Relaxed crystal structures

CrFeRhGe (F-43m), relaxed in r2SCAN:
{"group": "F-43m", "cell": {"a": 5.938}, "sites": [["Ge", "4a", 0, 0, 0], ["Cr", "4b", 0.5, 0.5, 0.5], ["Fe", "4c", 0.25, 0.25, 0.25], ["Rh", "4d", 0.75, 0.75, 0.75]]}
